Relaxed point defects in Ba2Ta2O7 (Cmcm)

Each is one defect in a periodic cell, named by the atoms that it adds and removes. Nearby atoms may have rearranged, and its site needn't be the most stable one. Unless it was free, the lattice is the bulk crystal's, which may come from another functional.

Rb in place of one Ba atom (Ba15O56RbTa16, charge +1), loosely relaxed in r2SCAN:
88
Lattice="8.0839 0 5.882 -8.0839 0 5.882 2.021 -13.6827 0" pbc="T T T"
O 2.025 -13.62 0.009
O 2.024 -7.754 0.736
Ba -0.054 -12.306 1.465
O 0.014 -9.563 1.464
Ta 2.021 -9.607 1.467
Rb 2.031 -4.755 1.466
Ta -0.006 -1.547 1.466
O 2.028 -1.389 1.465
O 2.026 -7.765 2.233
O -2.062 -8.053 2.824
O 2.025 -13.621 2.923
O -2.017 -10.932 2.942
O 4.047 -2.791 2.918
O 0.01 -2.75 2.928
O 4.046 -0.011 2.942
O 2.021 -10.775 3.014
O 0.033 -5.704 3.079
O 4.012 -5.713 3.092
Ba 0.037 -8.058 4.321
Ba 4.006 -8.062 4.325
O -4.048 -12.304 4.413
O 0.009 -12.308 4.397
O 4.036 -12.305 4.398
Ta -2.02 -12.153 4.405
Ta 6.064 -12.153 4.408
Ta -4.049 -4.475 4.393
Ta 0.007 -4.469 4.408
Ta 4.035 -4.474 4.42
O -2.021 -4.184 4.394
O 6.063 -4.181 4.425
Ba -2.038 -1.489 4.398
Ba 2.039 -1.482 4.406
Ba 6.045 -1.489 4.415
Ta 2.022 -12.212 4.471
Ba -4.079 -8.063 4.485
O 2.019 -4.159 4.491
O -4.07 -5.717 5.719
O 8.122 -5.706 5.734
O 2.022 -13.673 5.846
O -6.061 -10.772 5.8
O -0.021 -5.715 5.754
O 4.055 -5.724 5.763
O -2.02 -10.934 5.871
O 2.023 -10.938 5.879
O 6.066 -10.93 5.871
O -4.04 -2.792 5.895
O -0.017 -2.783 5.897
O 4.047 -2.784 5.898
O 8.094 -2.75 5.887
O -4.039 -0.013 5.87
O 4.04 -0.007 5.873
O -1.98 -8.053 5.989
O 6.022 -8.051 5.992
O 2.019 -8.043 5.988
Ba -3.985 -12.31 7.347
Ba -0.017 -12.255 7.346
Ba 4.058 -12.254 7.347
O -4.05 -9.566 7.346
O 0.011 -9.561 7.344
Ta -1.972 -9.294 7.346
Ta 2.018 -9.282 7.346
Ta 6.011 -9.293 7.348
Ba -2.085 -5.582 7.347
Ba 2.017 -5.553 7.348
Ba 6.116 -5.575 7.347
Ta -4.028 -1.571 7.348
Ta -0.003 -1.603 7.347
Ta 4.033 -1.574 7.347
O -2.008 -1.364 7.348
O 2.006 -1.375 7.348
O 6.066 -1.373 7.348
O 4.033 -9.557 7.35
O -1.975 -8.055 8.705
O 2.019 -8.042 8.704
O -2.022 -10.934 8.823
O 2.021 -10.937 8.817
O -0.017 -2.782 8.8
O 4.05 -2.785 8.796
O 4.04 -0.009 8.823
O 2.021 -13.671 8.851
O -0.024 -5.712 8.941
O 4.054 -5.722 8.929
Ta 2.022 -12.213 10.224
O 2.019 -4.159 10.202
O 0.008 -12.306 10.299
Ta 0.006 -4.469 10.289
Ba 2.039 -1.482 10.29
Ba 0.037 -8.053 10.373

Rb in place of one Ba atom (Ba15O56RbTa16, charge +3, atomic moments summing to 1.7 μB), loosely relaxed in r2SCAN:
88
Lattice="8.0839 0 5.882 -8.0839 0 5.882 2.021 -13.6827 0" pbc="T T T"
O 0.05 -9.495 1.247
Ba -0.022 -12.259 1.432
Ta -0.013 -1.551 1.497
O 2.026 -1.385 1.471
Ta 2.012 -9.499 1.621
Rb 1.963 -4.636 1.566
O 1.953 -8.014 2.642
O -2.017 -8.12 2.755
O 2.026 -13.643 2.913
O -2.013 -10.939 2.914
O 1.99 -10.882 2.883
O -0.021 -2.75 2.948
O 4.064 -2.747 2.957
O -4.039 -0.05 2.962
O 3.996 -5.623 3.091
O -0.003 -5.622 3.179
Ba -3.93 -9.021 4.248
Ta 6.057 -12.089 4.318
Ba 3.996 -7.995 4.326
Ta -4.03 -4.172 4.263
O -4.042 -12.259 4.375
O 0.011 -12.31 4.386
O 4.044 -12.288 4.364
Ta -1.995 -12.165 4.379
Ba -0.02 -7.966 4.418
Ba 2.03 -1.456 4.4
Ba 6.077 -1.466 4.412
Ba -1.992 -1.437 4.426
Ta 2.032 -12.228 4.474
Ta 0.039 -4.408 4.532
Ta 4.038 -4.43 4.474
O 6.084 -4.188 4.472
O 2.027 -4.118 4.536
O -2.058 -4.169 4.6
O -6.027 -10.725 5.72
O 2.037 -13.627 5.823
O -2.045 -10.895 5.821
O 2.015 -10.877 5.807
O 6.064 -10.945 5.838
O 4.063 -5.684 5.806
O 8.163 -5.744 5.777
O -2.182 -7.968 5.944
O 6.053 -7.996 5.931
O -4.652 -6.674 5.936
O 0.025 -5.649 5.878
O 4.063 -2.757 5.904
O -0.005 -2.704 5.897
O 8.088 -2.75 5.898
O -4.04 -0.037 5.863
O 4.034 -0.026 5.921
O 2.029 -7.95 6.021
O -4.051 -2.91 5.969
O -5.695 -7.331 6.055
Ta 6.073 -9.288 7.214
Ba -4.013 -12.276 7.3
Ba -0.009 -12.211 7.326
Ba 4.042 -12.236 7.339
O 4.055 -9.552 7.273
O -4.088 -9.502 7.277
O -0.021 -9.455 7.272
Ta 2.029 -9.265 7.286
Ta -2.011 -9.213 7.293
Ta 4.039 -1.456 7.259
Ba 6.109 -5.675 7.425
Ba -2.075 -5.507 7.371
Ta -4.026 -1.554 7.372
Ta 0.006 -1.584 7.418
O -2.013 -1.363 7.351
O 2.028 -1.382 7.379
O 6.061 -1.354 7.359
Ba 2.09 -5.643 7.489
O -1.997 -7.981 8.648
O 2.121 -8.117 8.737
O -2.021 -13.664 8.811
O 2.02 -13.681 8.809
O -2.042 -10.861 8.786
O 2.023 -10.931 8.761
O 4.089 -2.886 8.777
O 0.007 -2.801 8.821
O -0.04 -5.676 8.967
O 4.107 -5.796 9.338
O -0.016 -12.286 10.261
Ta 2.004 -12.136 10.258
Ba 0.021 -8.108 10.253
O 2.059 -4.162 10.311
Ba 1.986 -1.412 10.316
Ta -0.018 -4.47 10.359
O 2.02 -13.599 11.737

Rb in place of one Ba atom (Ba15O56RbTa16, atomic moments summing to 0.9 μB), loosely relaxed in r2SCAN:
88
Lattice="8.0839 0 5.882 -8.0839 0 5.882 2.021 -13.6827 0" pbc="T T T"
Ba -0.001 -12.249 1.467
O -0.002 -9.541 1.464
Ta 2.022 -9.298 1.466
Rb 2.021 -4.874 1.466
Ta -0.002 -1.558 1.467
O 2.021 -1.388 1.467
O 2.023 -8.059 2.818
O -2.009 -8.015 2.802
O 2.021 -10.922 2.948
O 0.009 -2.787 2.924
O 4.033 -2.793 2.921
O -4.038 -0.001 2.938
O 0.001 -0.006 2.941
O 4.04 -0.012 2.941
O -2.024 -10.915 2.951
O 0.031 -5.708 3.117
O 4.005 -5.713 3.118
O -4.042 -12.315 4.405
O 0.001 -12.314 4.409
O 4.042 -12.313 4.409
Ta -2.02 -12.146 4.407
Ta 2.021 -12.15 4.415
Ta 6.063 -12.147 4.409
Ba -4.034 -8.103 4.397
Ba -0.004 -8.091 4.417
Ba 4.049 -8.104 4.415
Ta -4.047 -4.445 4.39
Ta 0.003 -4.443 4.428
Ta 4.036 -4.445 4.427
O -2.022 -4.169 4.408
O 6.062 -4.169 4.407
Ba -2.023 -1.462 4.408
Ba 2.022 -1.458 4.412
Ba 6.061 -1.462 4.409
O 2.02 -4.158 4.509
O -4.071 -5.714 5.699
O 8.117 -5.71 5.701
O -0.031 -5.681 5.787
O 4.076 -5.684 5.785
O 2.018 -13.674 5.878
O -6.06 -10.923 5.867
O -2.018 -10.92 5.868
O 2.023 -10.9 5.858
O 6.06 -10.915 5.865
O -4.052 -2.792 5.893
O -0.011 -2.765 5.896
O 4.05 -2.769 5.896
O 8.091 -2.788 5.893
O -4.043 -0.012 5.875
O 4.045 0 5.878
O -6.061 -8.06 5.996
O -2.03 -8.018 6.014
O 2.022 -7.993 6.014
O 6.068 -8.014 6.015
Ba -4.038 -12.256 7.349
Ba -0.003 -12.238 7.349
Ba 4.044 -12.235 7.349
O 0.004 -9.525 7.348
Ta -2.023 -9.278 7.349
Ta 2.021 -9.256 7.348
Ta 6.067 -9.275 7.348
Ba 2.021 -5.501 7.349
Ta -4.039 -1.558 7.349
Ta -0.001 -1.547 7.35
Ta 4.044 -1.546 7.349
O -2.026 -1.374 7.35
O 2.019 -1.373 7.349
O 6.069 -1.377 7.35
O -4.038 -9.544 7.351
O 4.04 -9.523 7.35
Ba -2.105 -5.59 7.352
Ba 6.147 -5.585 7.35
O -2.025 -8.018 8.685
O 2.022 -7.995 8.684
O 2.018 -13.676 8.819
O -2.017 -10.92 8.829
O 2.022 -10.902 8.838
O -0.009 -2.766 8.803
O 4.05 -2.77 8.801
O -0.033 -5.682 8.914
O 4.072 -5.683 8.912
O 2.02 -4.16 10.192
O 0.001 -12.314 10.29
Ta 2.021 -12.15 10.282
Ba -0.005 -8.095 10.284
Ta 0.002 -4.444 10.273
Ba 2.023 -1.459 10.287
O 0.001 -0.007 11.758

Rb in place of one Ba atom (Ba15O56RbTa16, charge +2, atomic moments summing to 0.9 μB), loosely relaxed in r2SCAN:
88
Lattice="8.0839 0 5.882 -8.0839 0 5.882 2.021 -13.6827 0" pbc="T T T"
O 2.024 -7.606 0.788
Ba -0.065 -12.32 1.466
Ta 2.022 -9.659 1.466
O 0.069 -9.46 1.465
Rb 2.031 -4.671 1.466
Ta -0.006 -1.559 1.466
O 2.03 -1.39 1.466
O 2.025 -7.609 2.151
O -2.048 -8.045 2.824
O 2.025 -13.626 2.928
O -1.992 -10.919 2.936
O 0.003 -2.763 2.927
O 4.06 -2.802 2.918
O 2.019 -10.798 2.964
O 0.075 -5.733 3.083
O 3.969 -5.736 3.1
O -4.049 -12.297 4.411
O 0.009 -12.304 4.402
O 4.035 -12.299 4.4
Ta -2.019 -12.15 4.406
Ta 6.065 -12.15 4.407
Ba -4.048 -8.083 4.437
Ba 0.005 -8.082 4.373
Ba 4.038 -8.081 4.376
Ta -4.053 -4.492 4.387
Ta 0.009 -4.492 4.41
Ta 4.03 -4.492 4.428
O -2.02 -4.215 4.386
O 6.064 -4.214 4.425
Ba -2.047 -1.504 4.395
Ba 2.049 -1.489 4.402
Ba 6.037 -1.503 4.42
Ta 2.022 -12.257 4.494
O 2.018 -4.166 4.519
O -4.109 -5.737 5.714
O 8.161 -5.732 5.732
O 2.023 -13.677 5.839
O -6.063 -10.794 5.847
O -0.032 -5.73 5.76
O 4.065 -5.736 5.771
O -6.058 -13.625 5.886
O -2.044 -10.922 5.879
O 2.023 -10.934 5.867
O 6.089 -10.917 5.876
O -4.025 -2.801 5.895
O -0.022 -2.799 5.898
O 4.046 -2.791 5.903
O 8.084 -2.762 5.887
O -4.034 -0.008 5.871
O 4.033 -0.001 5.869
O -1.995 -8.047 5.991
O 2.019 -8.05 5.984
O 6.036 -8.042 5.992
Ba -3.974 -12.325 7.348
Ba -0.023 -12.256 7.348
Ba 4.068 -12.256 7.348
O -4.108 -9.466 7.349
O 0.001 -9.542 7.345
O 4.043 -9.541 7.348
Ta -1.963 -9.285 7.347
Ta 2.021 -9.281 7.346
Ta 6.007 -9.28 7.348
Ba -2.101 -5.567 7.35
Ba 6.13 -5.56 7.349
Ba 2.015 -5.533 7.347
Ta -4.02 -1.58 7.348
Ta -0.002 -1.636 7.349
Ta 4.031 -1.582 7.348
O -2.001 -1.363 7.348
O 1.998 -1.379 7.347
O 6.064 -1.372 7.349
O -1.991 -8.049 8.706
O 2.02 -8.048 8.706
O -2.044 -10.923 8.816
O 2.019 -10.932 8.828
O -0.019 -2.797 8.802
O 4.048 -2.791 8.792
O -4.033 -0.008 8.825
O 4.032 -0.002 8.828
O 2.023 -13.676 8.855
O -0.033 -5.727 8.937
O 4.061 -5.735 8.923
Ta 2.021 -12.255 10.202
O 2.019 -4.165 10.179
O 0.009 -12.303 10.296
Ba 0.007 -8.079 10.324
Ta 0.009 -4.491 10.287
Ba 2.049 -1.488 10.295

Zr in place of one Ta atom (Ba16O56Ta15Zr, charge +1), loosely relaxed in r2SCAN:
88
Lattice="8.0839 0 5.882 -8.0839 0 5.882 2.021 -13.6827 0" pbc="T T T"
O 2.023 -13.65 0.016
O 2.023 -7.621 0.719
Ba -0.048 -12.278 1.471
O -0.09 -9.53 1.469
Zr 2.021 -9.546 1.471
Ba 2.032 -4.866 1.472
Ta -0.008 -1.524 1.472
O 2.024 -1.411 1.469
O 2.027 -7.626 2.225
O -2.105 -8.028 2.837
O 2.024 -13.654 2.924
O 0.027 -2.769 2.919
O 4.02 -2.803 2.913
O -2.035 -10.935 2.954
O 4 -5.653 3.047
O 0.048 -5.644 3.035
O 2.019 -10.818 3.075
Ba 0.034 -8.06 4.288
Ba 4.01 -8.064 4.291
O -4.042 -12.334 4.414
O 0.004 -12.34 4.406
O 4.041 -12.335 4.407
Ta -2.018 -12.149 4.409
Ta 6.065 -12.148 4.414
Ta -4.04 -4.446 4.4
Ta -0.001 -4.442 4.418
Ta 4.045 -4.446 4.428
O -2.02 -4.191 4.398
O 2.021 -4.158 4.421
O 6.063 -4.188 4.421
Ba -2.031 -1.477 4.407
Ba 2.034 -1.464 4.419
Ba 6.053 -1.476 4.416
Ta 2.022 -12.198 4.469
Ba -4.077 -8.064 4.537
O -6.061 -10.812 5.739
O 0.002 -5.722 5.728
O 4.036 -5.727 5.737
O -4.078 -5.653 5.782
O 8.129 -5.641 5.797
O 2.023 -10.969 5.902
O -2.001 -10.937 5.866
O 6.049 -10.933 5.868
O -4.063 -2.801 5.909
O -0.009 -2.807 5.896
O 4.049 -2.801 5.895
O 8.108 -2.765 5.902
O -4.043 -0.026 5.887
O 0 -0.032 5.869
O 4.047 -0.028 5.889
O 2.02 -8.061 5.983
O -1.936 -8.028 5.989
O 5.978 -8.025 5.991
O 0.031 -9.59 7.348
O -3.949 -9.535 7.35
Ba -3.993 -12.279 7.353
Ba -0.006 -12.268 7.353
Ba 4.053 -12.271 7.353
O 4.015 -9.588 7.353
Ta -1.956 -9.272 7.352
Ta 2.021 -9.299 7.352
Ta 5.999 -9.268 7.354
Ba -2.03 -5.593 7.358
Ba 2.016 -5.626 7.353
Ba 6.067 -5.587 7.36
Ta 0.004 -1.597 7.354
Ta 4.038 -1.571 7.353
Ta -4.025 -1.547 7.353
O -2.011 -1.402 7.353
O 2.014 -1.409 7.352
O 6.064 -1.392 7.353
O 2.021 -8.063 8.722
O -1.932 -8.031 8.716
O 2.022 -10.972 8.795
O -2.003 -10.937 8.837
O -0.008 -2.809 8.809
O 4.048 -2.803 8.809
O -4.044 -0.027 8.817
O 0.001 -0.033 8.834
O 4.047 -0.031 8.815
O 0.004 -5.722 8.984
O 4.026 -5.728 8.973
Ta 2.022 -12.196 10.236
O 0.003 -12.338 10.298
Ta -0.002 -4.441 10.293
O 2.02 -4.157 10.295
Ba 2.034 -1.463 10.288
Ba 0.036 -8.057 10.422

Zr in place of one Ta atom (Ba16O56Ta15Zr, charge +3), loosely relaxed in r2SCAN:
88
Lattice="8.0839 0 5.882 -8.0839 0 5.882 2.021 -13.6827 0" pbc="T T T"
O -0.099 -9.448 1.411
Ba -0.13 -12.335 1.469
Zr 1.826 -9.661 1.484
Ba 2.032 -4.699 1.501
Ta -0.043 -1.535 1.478
O 1.996 -1.392 1.48
O 2.294 -7.667 1.955
O -2.047 -8.001 2.793
O 1.977 -13.675 2.938
O -0.015 -2.806 2.9
O 4.003 -2.778 2.926
O -2.027 -10.895 2.966
O 1.931 -10.891 2.981
O 0.122 -5.709 3.057
O 3.957 -5.619 3.078
Ba -4.05 -8.117 4.311
Ba 4.045 -7.979 4.335
O -4.069 -12.315 4.396
O -0.034 -12.32 4.437
O 4.004 -12.31 4.376
Ta -2.055 -12.124 4.42
Ta 6.024 -12.142 4.412
Ba -0.036 -8.095 4.394
Ta -4.085 -4.476 4.381
Ta -0.015 -4.479 4.423
O -2.046 -4.246 4.399
Ba -2.068 -1.506 4.41
Ba 2.007 -1.468 4.41
Ba 6.027 -1.463 4.422
Ta 1.986 -12.244 4.489
Ta 4.029 -4.414 4.468
O 1.99 -4.152 4.476
O 6.055 -4.188 4.492
O -5.996 -10.734 5.734
O -0.048 -5.758 5.736
O -4.231 -5.721 5.73
O 6.027 -13.659 5.844
O 4.031 -5.691 5.775
O 8.231 -5.67 5.785
O 10.066 -13.611 5.901
O -2.109 -10.925 5.908
O 2.027 -10.944 5.868
O 6.018 -10.894 5.859
O 2.033 -8.055 5.946
O -4.084 -2.827 5.928
O -0.038 -2.82 5.906
O 4.01 -2.763 5.892
O 8.097 -2.762 5.903
O -4.071 -0.026 5.88
O -0.024 -0.018 5.856
O -2.074 -8.116 6.011
O 5.989 -7.993 5.98
O -4.573 -8.039 7.094
Ba -4.03 -12.321 7.344
Ba -0.024 -12.292 7.348
O 0.044 -9.581 7.253
Ta 2.048 -9.284 7.312
Ta 5.961 -9.245 7.318
Ba -2.112 -5.631 7.32
Ta -4.047 -1.546 7.349
O -2.032 -1.385 7.348
O 6.03 -1.382 7.342
Ba 4.037 -12.265 7.353
O 4.011 -9.534 7.398
Ta -1.825 -9.308 7.403
Ba 1.975 -5.547 7.351
Ba 6.103 -5.525 7.354
Ta -0.026 -1.624 7.355
Ta 4.001 -1.571 7.371
O 1.98 -1.387 7.355
O -4.053 -9.34 7.687
O -1.853 -8.03 8.722
O 1.953 -8.043 8.671
O -2.03 -13.672 8.812
O -2.095 -10.899 8.784
O 1.997 -10.941 8.782
O -0.038 -2.796 8.818
O 4.026 -2.8 8.799
O -0.032 0.001 8.849
O 4.017 -0.008 8.807
O 4.028 -5.729 8.928
O -0.064 -5.7 8.972
Ta 1.994 -12.197 10.206
O 2 -4.14 10.213
O -0.023 -12.259 10.294
Ta -0.017 -4.439 10.293
Ba 2.01 -1.456 10.302
Ba 0.038 -8.015 10.404

Zr in place of one Ta atom (Ba16O56Ta15Zr, atomic moments summing to 0.8 μB), loosely relaxed in r2SCAN:
88
Lattice="8.0839 0 5.882 -8.0839 0 5.882 2.021 -13.6827 0" pbc="T T T"
O 2.023 -13.673 0.002
Ba -0.011 -12.231 1.466
O -0.095 -9.526 1.458
Zr 2.023 -9.351 1.462
Ba 2.026 -5.22 1.468
Ta -0.001 -1.531 1.467
O 2.022 -1.383 1.466
O 2.022 -7.785 2.69
O -2.069 -7.995 2.816
O 2.022 -13.676 2.929
O 0.01 -2.77 2.919
O 4.034 -2.783 2.917
O -2.038 -10.918 2.954
O 2.02 -10.88 3.023
O -0.003 -5.658 3.048
O 4.049 -5.662 3.052
O -4.039 -12.331 4.406
O 0.002 -12.331 4.407
O 4.045 -12.33 4.404
Ta 2.023 -12.161 4.435
Ta -2.019 -12.138 4.407
Ta 6.065 -12.139 4.408
Ba 0.004 -8.099 4.357
Ba 4.043 -8.1 4.354
Ta -4.038 -4.427 4.413
Ta -0.001 -4.425 4.405
Ta 4.047 -4.427 4.407
O -2.02 -4.166 4.404
O 2.023 -4.164 4.382
O 6.065 -4.166 4.411
Ba -2.023 -1.457 4.407
Ba 2.027 -1.454 4.41
Ba 6.06 -1.457 4.409
Ba -4.045 -8.097 4.462
O 0.014 -5.693 5.73
O 4.031 -5.691 5.734
O -6.059 -10.878 5.789
O -4.03 -5.66 5.769
O 8.081 -5.657 5.776
O -1.997 -10.915 5.857
O 2.025 -10.943 5.886
O 6.042 -10.915 5.858
O -4.05 -2.779 5.894
O 0.002 -2.794 5.89
O 4.044 -2.785 5.889
O 8.092 -2.767 5.894
O -4.043 -0.01 5.883
O 0.002 -0.027 5.88
O 4.049 -0.012 5.882
O -1.968 -7.99 6.004
O 2.025 -8.029 5.994
O 6.007 -7.99 6.006
O -6.057 -7.782 6.134
Ba -0.002 -12.25 7.348
Ba 4.049 -12.252 7.349
Ba -4.028 -12.231 7.349
O 0.029 -9.563 7.344
Ta 2.023 -9.276 7.349
Ta -1.98 -9.249 7.349
Ta 6.027 -9.249 7.349
Ta 4.043 -1.553 7.349
Ta -4.038 -1.541 7.349
O -2.017 -1.394 7.348
O 2.022 -1.393 7.348
O 6.064 -1.382 7.348
O 4.019 -9.563 7.353
O -3.942 -9.527 7.35
Ba -2.001 -5.559 7.353
Ba 2.021 -5.6 7.352
Ba 6.046 -5.56 7.354
Ta 0.003 -1.566 7.35
O -1.961 -7.995 8.697
O 2.022 -8.033 8.706
O -1.997 -10.917 8.836
O 2.023 -10.947 8.807
O 0.003 -2.797 8.806
O 4.045 -2.788 8.805
O -4.043 -0.011 8.813
O 0.001 -0.03 8.814
O 4.049 -0.015 8.813
O 0.014 -5.694 8.975
O 4.026 -5.694 8.969
O 0.002 -12.331 10.29
Ta 2.023 -12.162 10.263
Ta 0 -4.426 10.299
O 2.022 -4.162 10.318
Ba 2.027 -1.454 10.288
Ba 0.007 -8.095 10.351

Zr in place of one Ta atom (Ba16O56Ta15Zr, charge +2, atomic moments summing to 0.9 μB), loosely relaxed in r2SCAN:
88
Lattice="8.0839 0 5.882 -8.0839 0 5.882 2.021 -13.6827 0" pbc="T T T"
O 2.022 -13.658 0.016
O 2.022 -7.514 0.787
Ba -0.07 -12.3 1.47
Zr 2.021 -9.632 1.471
O -0.038 -9.467 1.467
Ba 2.03 -4.682 1.473
Ta -0.012 -1.532 1.472
O 2.026 -1.419 1.47
O 2.026 -7.521 2.166
O -2.079 -8.023 2.832
O 2.022 -13.659 2.923
O 0.022 -2.784 2.916
O 4.03 -2.811 2.91
O -2.013 -10.923 2.951
O 2.016 -10.841 3.045
O 0.104 -5.668 3.041
O 3.944 -5.673 3.054
O -4.043 -12.328 4.41
O 0.004 -12.336 4.411
O 4.041 -12.328 4.41
Ta -2.018 -12.146 4.408
Ta 6.065 -12.145 4.414
Ba 0.004 -8.091 4.355
Ba 4.039 -8.09 4.355
Ta -4.046 -4.458 4.392
Ta 0.004 -4.458 4.423
Ta 4.038 -4.458 4.436
O -2.02 -4.223 4.401
O 6.064 -4.22 4.424
Ba -2.035 -1.492 4.404
Ba 2.038 -1.472 4.412
Ba 6.049 -1.491 4.42
Ta 2.022 -12.224 4.486
Ba -4.047 -8.091 4.468
O 2.02 -4.158 4.46
O -0.012 -5.736 5.735
O 4.049 -5.739 5.744
O -6.062 -10.839 5.776
O -4.139 -5.673 5.774
O 8.187 -5.668 5.786
O 2.023 -10.96 5.894
O -2.021 -10.928 5.871
O 6.069 -10.921 5.87
O -4.055 -2.81 5.913
O -0.013 -2.813 5.898
O 4.05 -2.807 5.899
O 8.105 -2.783 5.908
O -4.037 -0.025 5.887
O 0.002 -0.027 5.864
O 4.042 -0.025 5.884
O 2.02 -8.06 5.984
O -1.964 -8.026 5.992
O 6.004 -8.021 5.994
O 0.017 -9.564 7.349
Ba -3.976 -12.304 7.352
Ba -0.012 -12.262 7.352
Ba 4.064 -12.267 7.352
O 4.028 -9.564 7.353
O -4.002 -9.475 7.352
Ta -1.97 -9.272 7.351
Ta 2.022 -9.297 7.351
Ta 6.013 -9.266 7.353
Ba -2.06 -5.577 7.355
Ba 2.016 -5.592 7.353
Ba 6.096 -5.568 7.356
Ta 0.004 -1.615 7.354
Ta 4.036 -1.577 7.353
Ta -4.019 -1.546 7.353
O -2.008 -1.395 7.353
O 2.01 -1.41 7.353
O 6.064 -1.391 7.353
O 2.021 -8.061 8.719
O -1.96 -8.029 8.712
O 2.022 -10.961 8.807
O -2.022 -10.928 8.832
O -0.013 -2.814 8.81
O 4.051 -2.807 8.807
O -4.038 -0.026 8.817
O 0.003 -0.028 8.84
O 4.041 -0.026 8.821
O -0.011 -5.735 8.975
O 4.043 -5.739 8.965
Ta 2.022 -12.223 10.219
O 0.004 -12.335 10.293
Ta 0.004 -4.457 10.287
O 2.02 -4.157 10.252
Ba 2.038 -1.471 10.295
Ba 0.005 -8.09 10.352

Hf in place of one Ta atom (Ba16HfO56Ta15, charge +1), loosely relaxed in r2SCAN:
88
Lattice="8.0839 0 5.882 -8.0839 0 5.882 2.021 -13.6827 0" pbc="T T T"
O 2.023 -13.649 0.016
O 2.022 -7.656 0.723
Ba -0.048 -12.279 1.47
Hf 2.021 -9.561 1.471
O -0.072 -9.537 1.467
Ba 2.032 -4.892 1.473
Ta -0.008 -1.524 1.471
O 2.025 -1.41 1.469
O 2.025 -7.666 2.237
O -2.098 -8.031 2.837
O 2.024 -13.652 2.923
O 0.027 -2.769 2.918
O 4.021 -2.803 2.912
O -2.033 -10.934 2.952
O 3.999 -5.657 3.049
O 0.049 -5.646 3.038
O 2.019 -10.812 3.057
Ba 0.037 -8.065 4.292
Ba 4.008 -8.069 4.295
O -4.043 -12.328 4.416
O 0.005 -12.334 4.403
O 4.041 -12.329 4.404
Ta -2.019 -12.148 4.409
Ta 6.065 -12.147 4.413
Ta -4.04 -4.446 4.399
Ta -0.002 -4.442 4.419
Ta 4.045 -4.446 4.428
O -2.02 -4.19 4.398
O 2.021 -4.158 4.42
O 6.063 -4.187 4.42
Ba -2.03 -1.475 4.407
Ba 2.034 -1.462 4.419
Ba 6.054 -1.474 4.416
Ta 2.022 -12.191 4.463
Ba -4.078 -8.069 4.534
O 0.002 -5.719 5.73
O 4.037 -5.725 5.739
O -6.061 -10.807 5.759
O -4.08 -5.656 5.779
O 8.13 -5.644 5.793
O 2.023 -10.959 5.895
O -2.003 -10.936 5.866
O 6.05 -10.932 5.868
O -4.062 -2.801 5.909
O -0.008 -2.802 5.896
O 4.047 -2.8 5.895
O 8.107 -2.766 5.902
O -4.042 -0.025 5.885
O 0 -0.023 5.864
O 4.046 -0.026 5.887
O 2.02 -8.055 5.985
O -1.943 -8.031 5.99
O 5.985 -8.028 5.992
O 0.027 -9.583 7.348
O -3.967 -9.541 7.349
Ba -3.993 -12.281 7.353
Ba -0.005 -12.262 7.353
Ba 4.052 -12.264 7.352
O 4.018 -9.581 7.353
Ta -1.968 -9.275 7.352
Ta 2.021 -9.294 7.353
Ta 6.011 -9.271 7.354
Ba -2.03 -5.601 7.358
Ba 2.016 -5.623 7.353
Ba 6.068 -5.596 7.36
Ta 0.003 -1.592 7.354
Ta 4.037 -1.57 7.353
Ta -4.025 -1.547 7.353
O -2.01 -1.397 7.353
O 2.013 -1.403 7.351
O 6.063 -1.392 7.353
O 2.021 -8.058 8.722
O -1.939 -8.034 8.716
O 2.022 -10.963 8.803
O -2.005 -10.936 8.835
O -0.006 -2.804 8.808
O 4.046 -2.802 8.808
O -4.042 -0.026 8.818
O 0.001 -0.024 8.837
O 4.046 -0.029 8.816
O 0.003 -5.72 8.982
O 4.027 -5.727 8.972
Ta 2.022 -12.189 10.243
O 0.004 -12.332 10.301
Ta -0.002 -4.441 10.292
O 2.02 -4.157 10.293
Ba 2.033 -1.461 10.288
Ba 0.037 -8.062 10.42
